Relaxed point defects in Zn2PtO4 (P4122)

Each is one defect in a periodic cell, named by the atoms that it adds and removes. Nearby atoms may have rearranged, and its site needn't be the most stable one. Unless it was free, the lattice is the bulk crystal's, which may come from another functional.

One interstitial Pt atom (O64Pt17Zn32, charge +4), loosely relaxed in r2SCAN:
113
Lattice="6.0507 6.0507 -8.5123 6.0507 -6.0507 -8.5123 -6.0507 6.0507 -8.5123" pbc="T T T"
Zn 4.639 6.063 -23.409
O 4.521 3.152 -21.411
Zn 6.078 4.653 -21.383
O 4.478 5.955 -21.352
O 7.601 3.135 -21.238
Zn 4.512 7.547 -20.211
O 2.928 4.505 -19.304
O 6.183 4.48 -19.325
Pt 7.523 3.01 -19.225
O 8.929 1.536 -19.056
O 6.125 1.574 -19.062
O 2.901 1.539 -19.035
O 2.882 7.588 -19.04
Zn 4.632 4.455 -18.272
O 7.664 2.976 -17.172
O 1.559 3.152 -17.168
O 1.456 6.008 -17.213
O 1.619 0.072 -17.06
O 7.66 0.135 -17.052
O 1.589 8.958 -17.12
O 4.445 0.134 -16.992
O 10.488 0.072 -16.99
Zn 0.003 1.219 -17.026
Zn 6.053 1.438 -17.024
Pt 3.019 1.495 -17.002
Pt 9.088 1.495 -17.047
Pt 3.002 7.509 -17.022
Zn 0.003 7.621 -17.025
O 4.446 2.972 -16.876
O 4.346 5.979 -16.949
Zn 2.718 4.686 -16.464
Zn 7.471 4.457 -15.774
O 3.177 1.534 -14.992
O 9.207 1.54 -15.013
O -0.101 1.613 -15.036
O 5.983 1.576 -14.985
O -0.154 4.504 -14.986
O 3.172 7.547 -15.003
O -0.061 7.639 -14.985
Zn 4.691 -0.001 -14.903
Pt -1.52 3.036 -14.867
Pt -1.477 9.08 -14.915
O -0.104 10.539 -14.904
O 9.221 -1.555 -14.818
Pt 4.582 3.01 -14.824
O 3.24 4.504 -14.674
O 5.92 4.481 -14.723
Zn -1.398 6.144 -14.708
Zn 4.685 6.095 -14.708
Zn 7.583 1.543 -13.852
Zn 1.511 1.577 -13.894
Zn 1.537 7.524 -13.83
O 4.553 -2.896 -12.913
Zn 6.066 -1.439 -12.853
O -1.538 3.14 -12.855
Pt 3.048 -1.497 -12.843
Pt 9.089 -1.497 -12.81
O 1.6 -0.09 -12.847
O 4.516 -0.125 -12.845
O 7.612 -0.126 -12.796
O 4.503 3.136 -12.811
O 7.596 -2.912 -12.685
Pt -3.034 4.554 -12.732
Zn -0.017 4.611 -12.671
Pt 3.004 4.552 -12.694
Zn 6.026 4.653 -12.666
O -1.557 5.926 -12.744
O 1.534 5.922 -12.69
O 4.451 5.96 -12.691
O 1.499 3.154 -12.623
O 7.585 3.152 -12.639
Zn 4.516 1.477 -11.705
Zn -1.526 7.594 -11.683
O 2.811 -1.542 -10.861
Zn 1.368 0.044 -10.829
Zn 7.457 0.097 -10.832
Pt 7.577 -3.016 -10.672
O -3.167 4.498 -10.722
O 2.833 4.477 -10.695
O 6.212 -1.547 -10.566
O 6.117 1.589 -10.553
Pt 1.458 2.983 -10.599
Pt 7.531 3.031 -10.622
O 0.083 4.445 -10.589
O 6.158 4.489 -10.634
Zn 1.371 6.049 -10.628
O 6.157 -4.438 -10.505
O 0.06 1.52 -10.524
O 2.88 1.498 -10.535
Zn -1.571 4.513 -9.555
Zn 4.501 4.515 -9.604
Zn 3.328 -1.372 -9.068
O 1.705 -0.071 -8.586
O 1.575 2.797 -8.594
Pt 6.052 -1.511 -8.518
Zn 0.002 1.232 -8.512
Pt 3.052 1.458 -8.515
O 4.497 -2.903 -8.373
O -1.572 2.796 -8.43
O 4.467 2.905 -8.418
O 4.594 -0.044 -8.328
Zn 1.57 4.512 -7.467
Zn -4.497 4.517 -7.419
O -0.058 1.52 -6.5
O 3.174 1.535 -6.497
Pt -1.456 2.983 -6.424
O -0.081 4.443 -6.431
O -2.829 4.477 -6.329
O 3.128 -1.546 -6.236
Zn 1.541 1.495 -5.328
O 1.576 -0.097 -4.186
Zn -1.509 1.576 -3.132
Zn 1.416 0.013 -2.129

One interstitial Pt atom (O64Pt17Zn32, charge +2), loosely relaxed in r2SCAN:
113
Lattice="6.0507 6.0507 -8.5123 6.0507 -6.0507 -8.5123 -6.0507 6.0507 -8.5123" pbc="T T T"
Zn 4.671 6.056 -23.411
O 4.493 3.138 -21.413
O 4.476 5.951 -21.358
Zn 6.038 4.633 -21.307
O 7.57 3.134 -21.212
O 2.919 4.494 -19.287
Pt 7.49 2.993 -19.18
O 6.101 4.438 -19.237
Pt 1.554 9.1 -19.151
O 6.117 1.541 -19.108
O 8.93 1.531 -19.049
O 2.866 1.559 -19.049
O 2.967 7.619 -19.048
Zn 4.52 4.509 -18.068
O 7.585 2.878 -17.156
O 1.588 0.083 -17.083
O 7.613 0.075 -17.088
O 1.545 2.839 -17.116
O 2 5.805 -17.142
O 1.708 9.028 -17.118
O 4.488 0.08 -16.961
O 10.515 0.079 -16.965
Zn 0.002 1.351 -17.021
Zn 6.051 1.382 -17.025
Pt 3.042 1.464 -17.023
Pt 9.06 1.458 -17.026
O 4.548 6.128 -16.957
Pt 3.103 7.492 -17.016
O 4.519 2.88 -16.896
Zn 7.58 4.504 -15.981
Zn 1.668 4.245 -15.784
O 3.175 1.531 -15.001
O 9.231 1.543 -15.001
O -0.075 1.595 -14.954
O -0.123 7.606 -15.021
O 3.185 7.561 -14.998
Zn 4.676 -0.008 -14.892
O 5.985 1.545 -14.942
Pt -1.484 3.035 -14.909
Pt 4.61 2.998 -14.872
O -0.099 4.522 -14.877
Zn 4.724 6.038 -14.877
O -0.109 10.501 -14.884
O 3.191 -1.538 -14.783
O 9.192 -1.538 -14.797
O 5.999 4.444 -14.817
Zn -1.55 6.103 -14.796
O 3.244 4.495 -14.749
Zn 7.598 1.544 -13.855
Zn 1.539 7.549 -13.853
Zn 1.54 1.511 -13.829
O 4.515 -2.886 -12.852
O -1.526 3.177 -12.895
Pt 3.006 -1.496 -12.785
Pt 9.077 -1.491 -12.783
Zn 6.056 -1.387 -12.789
O 4.472 -0.114 -12.793
O 4.535 3.14 -12.843
Pt -3.022 4.567 -12.756
Pt 3.048 4.557 -12.756
O 4.497 5.944 -12.794
O -1.579 5.968 -12.795
O 1.554 -0.112 -12.746
O 7.632 -0.09 -12.744
O 1.545 3.161 -12.682
Zn 6.066 4.643 -12.75
Zn -0.004 4.662 -12.742
O 1.583 5.941 -12.741
O 7.569 -2.868 -12.631
O 7.613 3.148 -12.645
Zn -1.487 1.529 -11.757
Zn 4.513 1.506 -11.693
Zn -1.548 7.594 -11.682
Zn 4.514 7.563 -11.706
O 2.802 -1.559 -10.793
Zn 7.612 0.076 -10.752
O 2.866 4.511 -10.755
Zn 1.325 -0.017 -10.664
Pt 1.477 3.016 -10.658
O -3.131 4.533 -10.741
O 0.087 4.462 -10.693
O 6.165 4.464 -10.66
O 6.126 -4.444 -10.574
Pt 7.532 -3.001 -10.611
O 6.147 -1.502 -10.602
O 0.083 1.579 -10.601
O 6.186 1.583 -10.558
Zn 1.38 6.042 -10.646
O 2.87 1.507 -10.543
Zn 4.349 -1.816 -9.725
Zn -1.511 4.53 -9.559
Zn 4.481 4.605 -9.643
O 1.509 0.07 -8.584
O 1.554 2.9 -8.643
Pt 6.061 -0.268 -8.531
Zn 0.004 1.426 -8.513
Pt 2.953 1.434 -8.524
Zn 6.054 2.116 -8.533
O 4.509 -3.223 -8.407
O 4.069 -0.246 -8.397
O -1.547 2.906 -8.381
O 4.348 2.97 -8.429
Zn 1.517 4.525 -7.465
Zn -4.476 4.604 -7.385
O 3.09 1.556 -6.493
O -0.077 1.581 -6.425
Pt -1.471 3.019 -6.367
Pt 4.507 3.032 -6.397
O 3.131 -1.568 -6.252
O -0.081 4.463 -6.331
Zn 1.493 1.536 -5.269
O 1.579 -0.092 -4.181
Zn 1.384 0.018 -2.128

One interstitial Pt atom (O64Pt17Zn32, charge +3, atomic moments summing to 0.9 μB), loosely relaxed in r2SCAN:
113
Lattice="6.0507 6.0507 -8.5123 6.0507 -6.0507 -8.5123 -6.0507 6.0507 -8.5123" pbc="T T T"
Zn 4.669 6.06 -23.404
O 4.491 3.145 -21.404
O 4.476 5.955 -21.353
Zn 6.039 4.636 -21.302
O 7.572 3.135 -21.209
O 2.889 4.536 -19.263
Pt 7.492 2.989 -19.178
O 6.102 4.434 -19.234
Pt 1.555 9.108 -19.158
O 6.121 1.538 -19.105
O 8.936 1.532 -19.048
O 2.863 1.569 -19.049
O 2.955 7.608 -19.043
Zn 4.525 4.497 -18.069
O 7.588 2.872 -17.155
O 1.586 0.084 -17.089
O 7.619 0.074 -17.082
O 1.537 2.84 -17.118
O 1.719 9.042 -17.123
O 4.482 0.081 -16.968
O 10.516 0.077 -16.959
Zn 0.001 1.342 -17.019
Zn 6.052 1.38 -17.025
Pt 3.038 1.464 -17.024
Pt 9.064 1.457 -17.025
O 1.942 5.836 -17.019
O 4.525 6.115 -16.952
Pt 3.088 7.487 -17.012
O 4.515 2.876 -16.897
Zn 7.577 4.49 -15.979
Zn 1.634 4.173 -15.728
O 3.169 1.532 -15.001
O 9.232 1.549 -15.002
O -0.116 7.615 -15.026
O 3.179 7.561 -15.001
Zn 4.668 -0.008 -14.899
O 5.98 1.543 -14.945
O -0.077 1.6 -14.948
Pt -1.485 3.037 -14.907
Pt 4.608 2.994 -14.875
O -0.108 4.52 -14.859
Zn 4.721 6.031 -14.874
O -0.113 10.504 -14.88
O 3.192 -1.542 -14.787
O 9.192 -1.545 -14.781
O 5.997 4.44 -14.822
O 3.232 4.485 -14.747
Zn -1.511 6.122 -14.743
Zn 7.597 1.553 -13.867
Zn 1.537 1.505 -13.82
Zn 1.547 7.552 -13.837
O 4.519 -2.891 -12.866
O -1.531 3.181 -12.894
Pt 3.012 -1.502 -12.789
Pt 9.075 -1.481 -12.772
Zn 6.057 -1.401 -12.821
O 4.478 -0.119 -12.796
O 7.625 -0.091 -12.776
O 4.533 3.141 -12.846
Pt -3.021 4.576 -12.764
Pt 3.042 4.551 -12.752
Zn 6.066 4.647 -12.756
O 4.49 5.94 -12.802
O -1.572 5.966 -12.766
O 1.562 -0.117 -12.739
O 1.542 3.155 -12.669
O 7.613 3.155 -12.653
Zn -0.005 4.649 -12.713
O 1.577 5.936 -12.738
O 7.572 -2.862 -12.63
Zn -1.484 1.531 -11.753
Zn 4.505 1.509 -11.71
Zn -1.548 7.602 -11.671
Zn 4.517 7.557 -11.715
O 2.813 -1.568 -10.795
Zn 7.574 0.104 -10.811
O -3.132 4.53 -10.754
O 2.865 4.507 -10.752
Zn 1.328 -0.024 -10.667
O 0.095 4.454 -10.673
O 6.168 4.469 -10.666
O 6.126 -4.436 -10.578
Pt 7.531 -2.996 -10.613
O 6.155 -1.5 -10.61
O 0.084 1.572 -10.592
O 6.179 1.596 -10.555
Pt 1.482 3.007 -10.647
Zn 1.387 6.042 -10.641
O 2.877 1.505 -10.541
Zn 4.382 -1.884 -9.782
Zn 4.482 4.619 -9.651
Zn -1.515 4.528 -9.559
O 1.533 0.054 -8.589
O 1.567 2.871 -8.626
O 4.13 -0.219 -8.512
Pt 6.064 -0.214 -8.532
Zn 0.005 1.392 -8.511
Pt 2.971 1.426 -8.529
Zn 6.052 2.191 -8.536
O 4.515 -3.221 -8.406
O -1.56 2.879 -8.399
O 4.335 2.984 -8.422
Zn 1.523 4.52 -7.467
Zn -4.477 4.619 -7.378
O 3.106 1.54 -6.498
O -0.077 1.575 -6.434
Pt -1.475 3.011 -6.379
Pt 4.505 3.036 -6.389
O -0.088 4.457 -6.353
O 3.158 -1.532 -6.272
Zn 1.493 1.538 -5.273
O 1.58 -0.086 -4.186
Zn 1.384 0.026 -2.136

One interstitial Pt atom (O64Pt17Zn32, charge +1, atomic moments summing to 0.9 μB), loosely relaxed in r2SCAN:
113
Lattice="6.0507 6.0507 -8.5123 6.0507 -6.0507 -8.5123 -6.0507 6.0507 -8.5123" pbc="T T T"
Zn 4.652 6.053 -23.411
O 4.495 3.154 -21.394
Zn 6.041 4.649 -21.29
O 4.47 5.954 -21.348
O 7.577 3.146 -21.195
O 2.908 4.479 -19.297
Pt 7.503 3.005 -19.169
O 6.111 4.451 -19.22
Pt 1.548 9.105 -19.169
O 8.94 1.541 -19.051
O 6.125 1.553 -19.105
O 2.941 7.606 -19.06
O 2.894 1.532 -19.039
Zn 4.501 4.512 -18.08
O 2.002 5.813 -17.174
O 1.585 0.084 -17.077
O 7.612 0.081 -17.096
O 1.544 2.835 -17.141
O 7.59 2.882 -17.146
O 1.697 9.029 -17.132
O 4.491 0.082 -16.953
O 10.519 0.082 -16.971
Zn 0.002 1.363 -17.023
Zn 6.051 1.39 -17.025
Pt 3.039 1.465 -17.021
Pt 9.065 1.463 -17.028
O 4.546 6.134 -16.974
Pt 3.096 7.495 -17.035
O 4.513 2.883 -16.905
Zn 1.605 4.26 -15.792
O 3.164 1.541 -14.998
O 9.208 1.526 -15.011
O 3.179 7.564 -15.01
Zn 4.665 0 -14.888
O -0.08 1.57 -14.941
O 5.978 1.556 -14.945
Pt -1.489 3.007 -14.879
Pt 4.598 3.007 -14.882
Zn 4.704 6.038 -14.895
O -0.121 7.662 -14.937
O -0.11 10.519 -14.867
O 3.177 -1.538 -14.783
O 9.178 -1.522 -14.803
O -0.093 4.439 -14.761
O 3.215 4.493 -14.761
O 5.99 4.453 -14.832
Zn -1.456 6.085 -14.804
Zn 7.591 1.542 -13.852
Zn 1.534 1.513 -13.821
Zn 1.541 7.562 -13.841
O 4.498 -2.9 -12.869
O 4.526 3.148 -12.857
O -1.546 3.151 -12.869
Pt 3.012 -1.492 -12.779
Pt 9.07 -1.486 -12.785
Zn 6.054 -1.399 -12.813
O 4.467 -0.101 -12.808
Pt -3.016 4.568 -12.755
Pt 3.041 4.559 -12.76
Zn 6.063 4.652 -12.763
O 4.49 5.949 -12.813
O -1.574 5.968 -12.792
O 7.594 -2.897 -12.665
O 1.562 -0.104 -12.725
O 7.628 -0.086 -12.749
O 1.559 3.148 -12.665
O 7.609 3.158 -12.659
Zn -0.002 4.652 -12.718
O 1.586 5.951 -12.728
Zn -1.501 1.515 -11.73
Zn 4.511 1.514 -11.699
Zn -1.539 7.591 -11.687
Zn 4.52 7.563 -11.716
O 2.833 -1.558 -10.779
O 6.144 -1.602 -10.755
O 2.878 4.511 -10.754
Pt 7.541 -3.038 -10.653
Zn 7.523 0.051 -10.744
O -3.121 4.538 -10.736
O 0.095 4.467 -10.685
O 6.164 4.474 -10.674
O 6.132 -4.477 -10.593
Zn 1.346 -0.014 -10.643
O 0.089 1.58 -10.594
O 6.179 1.622 -10.617
Pt 1.486 3.018 -10.647
Zn 1.39 6.05 -10.649
O 2.875 1.512 -10.528
Zn 4.429 -1.798 -9.736
Zn -1.51 4.536 -9.558
Zn 4.493 4.597 -9.637
O 1.51 0.078 -8.564
O 1.551 2.912 -8.632
Pt 6.057 -0.252 -8.528
Zn 0.004 1.434 -8.511
Pt 2.96 1.441 -8.504
Zn 6.054 2.092 -8.521
O 4.51 -3.22 -8.392
O 4.062 -0.237 -8.368
O -1.546 2.915 -8.391
O 4.359 2.974 -8.41
Zn 1.55 -1.541 -7.456
Zn 1.513 4.534 -7.467
Zn -4.488 4.597 -7.389
O 3.117 1.547 -6.479
O -0.085 1.581 -6.431
Pt -1.482 3.019 -6.377
Pt 4.509 3.046 -6.373
O -0.091 4.468 -6.338
O 3.144 -1.576 -6.242
Zn 1.506 1.517 -5.296
O 1.584 -0.094 -4.19
Zn 1.402 0.007 -2.128

O in place of one Zn atom (O65Pt16Zn31, charge +2), loosely relaxed in r2SCAN:
112
Lattice="6.0507 6.0507 -8.5123 6.0507 -6.0507 -8.5123 -6.0507 6.0507 -8.5123" pbc="T T T"
Zn 4.631 6.012 -23.459
O 4.478 3.147 -21.386
O 4.451 5.956 -21.354
Zn 6.023 4.661 -21.259
O 7.587 3.162 -21.178
Zn 4.526 7.569 -20.232
O 2.867 4.495 -19.26
Pt 7.526 3.021 -19.158
O 6.137 4.473 -19.199
O 8.936 1.54 -19.065
O 6.125 1.578 -19.104
O 2.891 7.613 -19.064
O 2.847 1.528 -19.02
Zn 4.511 4.545 -18.104
O 1.646 3.019 -17.162
O 1.548 8.95 -17.154
O 7.61 0.115 -17.089
Pt 9.08 1.466 -17.051
O 7.628 2.886 -17.142
O 1.577 6.164 -17.093
O 10.307 -0.015 -16.981
O 4.401 0.096 -16.957
Zn 6.025 1.381 -17.041
Pt 3.007 1.539 -17.002
O 4.475 6.153 -16.99
Pt 3.032 7.544 -17.042
O 4.503 2.884 -16.943
O 1.497 0.205 -16.729
O 0.319 0.819 -16.563
Zn 1.544 4.581 -15.943
Zn 1.507 10.316 -15.785
O 9.239 1.516 -15.029
O 3.179 1.589 -14.993
O 5.977 1.594 -14.971
O -0.076 7.642 -14.961
O 3.16 7.609 -15.02
Zn 4.681 0.016 -14.889
Pt -1.437 2.988 -14.946
Pt 4.594 3.051 -14.908
O -0.08 4.459 -14.865
O 5.988 4.493 -14.878
Zn -1.37 6.055 -14.909
Zn 4.671 6.068 -14.91
Pt -1.501 9.063 -14.893
O 9.172 -1.576 -14.782
O 3.164 -1.535 -14.791
O -0.065 1.576 -14.832
O 3.185 4.533 -14.795
O -0.125 10.522 -14.823
Zn 1.633 1.544 -13.752
Zn 7.59 1.532 -13.848
Zn 1.536 7.571 -13.829
O 4.507 -2.883 -12.887
O -1.527 3.149 -12.915
O 4.526 3.175 -12.895
Pt 3.024 -1.482 -12.771
Pt 9.055 -1.485 -12.766
Zn 6.042 -1.384 -12.769
O 4.464 -0.078 -12.826
Pt 3.037 4.58 -12.776
Zn 6.058 4.649 -12.805
Zn 0.001 4.662 -12.777
O -1.573 5.965 -12.841
O 4.489 5.967 -12.827
O 1.569 -0.095 -12.716
O 7.618 -0.081 -12.726
O 1.548 3.178 -12.664
O 7.603 3.167 -12.675
O 1.582 5.958 -12.728
O 7.582 -2.897 -12.628
Zn 4.529 1.538 -11.714
Zn -1.543 7.569 -11.708
Zn 4.504 7.592 -11.723
O 2.882 -1.55 -10.756
O 2.887 4.515 -10.76
O -3.185 4.571 -10.759
O 6.169 -4.452 -10.69
O 6.129 -1.569 -10.681
Zn 7.442 0.018 -10.658
Pt 7.542 3.053 -10.658
O 0.077 4.479 -10.698
O 6.177 4.528 -10.681
Zn 1.379 6.052 -10.664
Pt 7.497 -3.027 -10.608
Zn 1.402 0.003 -10.642
O 0.094 1.579 -10.607
O 6.149 1.604 -10.602
Pt 1.48 3.034 -10.649
O 2.894 1.558 -10.546
Zn 4.51 -1.524 -9.583
Zn -1.538 4.532 -9.583
Zn 4.529 4.49 -9.625
O 1.58 0.097 -8.57
O 1.543 2.898 -8.636
O 4.472 0.091 -8.468
Zn -0.002 1.404 -8.534
Zn 6.042 1.395 -8.534
Pt 3.027 1.487 -8.525
O 4.397 -3.14 -8.412
O -1.539 2.907 -8.413
O 4.512 2.893 -8.406
Zn 1.557 -1.521 -7.47
Zn 1.513 4.53 -7.471
O 3.161 1.526 -6.506
O -0.082 1.599 -6.451
Pt -1.477 3.035 -6.392
O 3.212 -1.606 -6.296
O -0.087 4.485 -6.336
Zn 1.536 1.559 -5.343
Pt 3.042 -1.486 -4.28
O 1.595 -0.097 -4.28
Zn 1.359 0.064 -2.27

O in place of one Zn atom (O65Pt16Zn31, charge -2), loosely relaxed in r2SCAN:
112
Lattice="6.0507 6.0507 -8.5123 6.0507 -6.0507 -8.5123 -6.0507 6.0507 -8.5123" pbc="T T T"
Zn 4.911 6.077 -23.64
O 4.438 3.144 -21.36
O 4.442 5.969 -21.332
O 7.607 3.164 -21.184
Zn 6.001 4.717 -21.236
O 2.878 4.56 -19.256
Pt 7.534 3.046 -19.161
O 6.134 4.496 -19.215
O 2.898 1.612 -19.1
O 6.142 1.594 -19.119
O 8.926 1.56 -19.056
O 2.883 7.615 -19.056
Zn 4.504 4.564 -18.111
O 1.639 2.954 -17.171
O 7.613 0.095 -17.088
Pt 3.092 1.56 -17.098
O 7.596 2.933 -17.144
O 1.563 6.146 -17.067
O 1.515 8.901 -17.133
O 10.407 0.029 -16.986
O 4.54 0.132 -17.016
Zn 6.087 1.44 -17.023
Pt 9.09 1.489 -17.027
O 4.476 6.163 -16.976
Pt 3.015 7.536 -17.036
O 4.574 2.985 -16.911
O 1.025 -0.073 -16.172
Zn 1.508 4.48 -15.983
Zn 1.473 10.233 -15.718
O 3.211 1.586 -15.055
O 9.206 1.552 -15.01
O 3.139 7.618 -15.009
Zn 4.661 0.027 -14.946
O 5.977 1.612 -14.947
Pt -1.505 3.037 -14.887
Pt 4.592 3.068 -14.904
Zn -1.421 6.036 -14.911
Zn 4.651 6.072 -14.902
O -0.114 7.613 -14.925
O 3.18 -1.556 -14.791
O 9.188 -1.56 -14.781
O -0.095 4.49 -14.849
O 3.16 4.534 -14.801
O 5.977 4.522 -14.834
O -0.167 10.409 -14.693
O -0.192 1.624 -14.62
Zn 1.56 1.507 -13.942
Zn 7.608 1.551 -13.852
Zn 1.509 7.569 -13.815
O 4.51 -2.87 -12.898
O 4.468 -0.061 -12.855
O -1.58 3.205 -12.856
O 4.499 3.174 -12.878
Pt 3.031 -1.469 -12.776
Pt 9.051 -1.454 -12.773
Zn 6.043 -1.366 -12.782
Zn -0.01 4.645 -12.787
Pt 3.015 4.582 -12.78
Zn 6.027 4.684 -12.769
O -1.588 5.975 -12.827
O 4.453 5.992 -12.829
O 7.548 -2.855 -12.687
O 1.586 -0.076 -12.734
O 7.61 -0.05 -12.724
O 1.558 3.16 -12.68
O 7.574 3.182 -12.659
O 1.561 5.964 -12.712
Zn -1.534 1.543 -11.774
Zn 4.517 1.541 -11.722
Zn -1.535 7.578 -11.706
O 2.89 -1.52 -10.756
O -3.187 4.532 -10.764
O 2.877 4.509 -10.764
O 6.124 -4.407 -10.74
Pt 7.505 -2.992 -10.651
O 6.109 -1.539 -10.697
Zn 1.39 0.026 -10.675
Pt 1.469 3.034 -10.663
O 0.073 4.482 -10.709
O 6.102 4.471 -10.696
Zn 7.432 0.013 -10.639
O 0.068 1.587 -10.614
O 2.891 1.562 -10.554
O 6.124 1.588 -10.595
Pt 7.517 3.046 -10.646
Zn 1.383 6.056 -10.629
Zn 4.495 4.535 -9.556
Zn -1.561 4.56 -9.594
Zn 4.52 -1.586 -9.55
O -4.164 6.111 -8.807
O 1.549 0.095 -8.607
O 1.528 2.903 -8.635
O 4.45 0.086 -8.477
Zn -0.011 1.414 -8.542
Zn 6.018 1.371 -8.514
Pt 3.001 1.48 -8.528
O 4.455 -3.13 -8.377
O -1.56 2.911 -8.426
O 4.488 2.877 -8.378
Zn 1.525 -1.506 -7.468
Zn 1.553 4.544 -7.461
O 3.093 1.505 -6.513
O -0.087 1.581 -6.467
Pt -1.474 3.036 -6.399
O -0.093 4.496 -6.359
O 3.124 -1.496 -6.299
Pt 4.498 2.985 -6.339
Zn 1.493 1.558 -5.301
Pt 2.997 -1.449 -4.264
O 1.544 -0.063 -4.205
Zn -1.556 1.568 -3.192
Zn 1.199 0.09 -2.161

O in place of one Zn atom (O65Pt16Zn31, charge -4), loosely relaxed in r2SCAN:
112
Lattice="6.0507 6.0507 -8.5123 6.0507 -6.0507 -8.5123 -6.0507 6.0507 -8.5123" pbc="T T T"
Zn 5.062 5.992 -23.988
O 6.011 4.361 -23.144
O 4.487 3.146 -21.329
Zn 6.025 4.805 -21.252
O 7.635 3.195 -21.184
Pt 3.03 4.572 -21.224
O 4.444 5.968 -21.191
Pt 7.539 3.107 -19.178
O 2.864 4.513 -19.19
O 6.157 4.566 -19.223
O 8.884 1.578 -19.05
O 6.122 1.682 -19.146
O 2.936 1.548 -19.047
O 2.895 7.57 -19.04
Zn 4.522 4.636 -18.123
O 7.606 3.099 -17.165
O 1.526 8.892 -17.19
O 7.39 0.238 -17.081
Pt 3.159 1.487 -17.052
O 1.607 2.82 -17.134
O 1.582 6.132 -17.057
O 4.717 0.239 -16.969
Pt 8.945 1.488 -17
Zn 6.053 1.704 -17.025
O 4.51 6.202 -16.957
Pt 3.02 7.554 -17.031
O 4.497 3.098 -16.887
Zn 1.534 4.428 -16.027
Zn 1.449 10.574 -16.008
O 9.166 1.549 -15.005
O 3.22 1.576 -15.002
O 3.149 7.657 -15.003
Zn 4.759 0.038 -14.93
O 5.982 1.683 -14.906
Pt -1.478 2.962 -14.918
Pt 4.563 3.106 -14.875
O -0.067 4.423 -14.876
Zn -1.366 6.01 -14.933
Zn 4.632 6.12 -14.894
O -0.075 7.586 -14.929
O 3.171 -1.496 -14.79
O -0.134 1.513 -14.766
O 3.131 4.563 -14.791
O 5.946 4.566 -14.83
Pt -1.474 9.048 -14.825
O 9.225 -1.608 -14.687
Zn 1.552 1.572 -13.881
Zn 7.614 1.51 -13.824
Zn 1.527 7.622 -13.816
O 4.515 -2.86 -12.885
O -1.535 3.161 -12.888
O 4.466 3.195 -12.869
O -1.572 5.966 -12.855
Pt 3.055 -1.434 -12.779
Zn 6.076 -1.407 -12.77
O 4.517 -0.054 -12.833
Zn -0.024 4.646 -12.769
Pt 2.998 4.617 -12.76
Zn 6.077 4.803 -12.803
O 4.422 6.031 -12.829
O 7.586 -2.891 -12.653
O 7.622 -0.085 -12.684
O 1.631 -0.02 -12.711
O 7.616 3.146 -12.724
O 1.536 3.192 -12.655
O 1.535 5.998 -12.705
Zn -1.535 1.569 -11.714
Zn 4.525 1.571 -11.723
Zn -1.561 7.562 -11.716
O -3.173 4.439 -10.854
O 6.091 4.358 -10.911
O 6.118 -1.628 -10.664
O 2.92 -1.486 -10.748
Pt 7.526 2.994 -10.716
O 0.028 4.502 -10.676
O 2.879 4.556 -10.75
Pt 7.529 -3.087 -10.621
Zn 7.418 -0.042 -10.607
Zn 1.419 0.069 -10.645
O 6.126 1.534 -10.61
O 0.085 1.621 -10.582
Pt 1.469 3.084 -10.629
Zn 1.295 6.088 -10.607
O 2.902 1.607 -10.537
Zn 4.518 -1.623 -9.513
Zn 4.605 4.524 -9.536
Zn -1.737 4.689 -9.511
O -3.66 5.763 -8.715
O 1.541 0.152 -8.582
O 1.576 2.958 -8.605
O 4.468 0.082 -8.482
Zn 6.05 1.398 -8.514
Zn 0 1.491 -8.514
Pt 3.03 1.504 -8.51
O 6.055 5.31 -8.518
O 4.446 -3.231 -8.406
O 4.523 2.843 -8.351
O -1.576 2.957 -8.422
O 3.67 5.768 -8.317
Zn 1.737 4.688 -7.515
Zn 1.531 -1.415 -7.417
O 3.157 1.521 -6.501
O -0.085 1.621 -6.446
Pt -1.47 3.083 -6.398
O -0.028 4.501 -6.351
O 3.189 -1.537 -6.35
Zn 1.536 1.567 -5.314
Pt 3.021 -1.479 -4.314
O 1.607 -0.082 -4.343
Zn -1.548 1.571 -3.145
O 0.137 1.512 -2.258
Zn 1.002 -0.064 -1.564
